Relaxed point defects in SrPdCu (Pnma)

Each is one defect in a periodic cell, named by the atoms that it adds and removes. Nearby atoms may have rearranged, and its site needn't be the most stable one. Unless it was free, the lattice is the bulk crystal's, which may come from another functional.

One Cu vacancy (Cu15Pd16Sr16), relaxed in r2SCAN:
47
Lattice="-7.4472 0 7.6187 7.4472 -8.9528 0 14.8945 -17.9055 15.2374" pbc="T T T"
Pd -1.446 -1.127 3.138
Pd 8.892 -12.311 4.497
Cu 6.051 -7.834 4.455
Cu -1.387 -3.379 4.468
Sr 3.738 -5.616 5.32
Sr -3.71 -1.099 5.32
Sr 7.448 -10.094 6.068
Sr 0.017 -5.584 6.092
Pd 5.205 -7.834 6.94
Pd -2.309 -3.369 6.929
Cu 9.833 -12.328 6.954
Cu 2.368 -7.834 6.964
Pd 9.732 -14.551 8.286
Pd 2.284 -10.069 8.286
Cu 5.097 -10.076 8.252
Cu -2.356 -5.576 8.285
Sr 7.423 -12.3 9.158
Sr 0.011 -7.834 9.155
Sr 11.174 -16.786 9.872
Sr 3.712 -12.265 9.94
Cu 8.841 -14.513 10.76
Cu 1.394 -10.107 10.76
Pd 5.973 -10.057 10.759
Pd -1.446 -5.587 10.757
Pd 1.311 -7.834 11.905
Pd 16.34 -21.262 12.116
Cu 13.557 -16.786 12.066
Cu 6.06 -12.289 12.087
Sr 11.131 -14.687 13.07
Sr 3.684 -9.933 13.07
Sr 14.911 -19.036 13.711
Sr 7.448 -14.526 13.687
Pd 5.138 -12.299 14.547
Cu 17.28 -21.244 14.573
Pd 12.817 -16.786 14.591
Cu 12.539 -19.044 15.904
Cu 5.097 -14.544 15.871
Pd 17.162 -23.358 16.016
Pd 9.715 -19.167 16.016
Sr 14.87 -21.273 16.777
Sr 7.451 -16.786 16.759
Sr 18.58 -25.739 17.405
Sr 11.159 -21.308 17.559
Cu 16.225 -23.504 18.429
Cu 8.778 -19.022 18.429
Pd 5.973 -14.563 18.377
Pd 16.353 -25.739 19.733
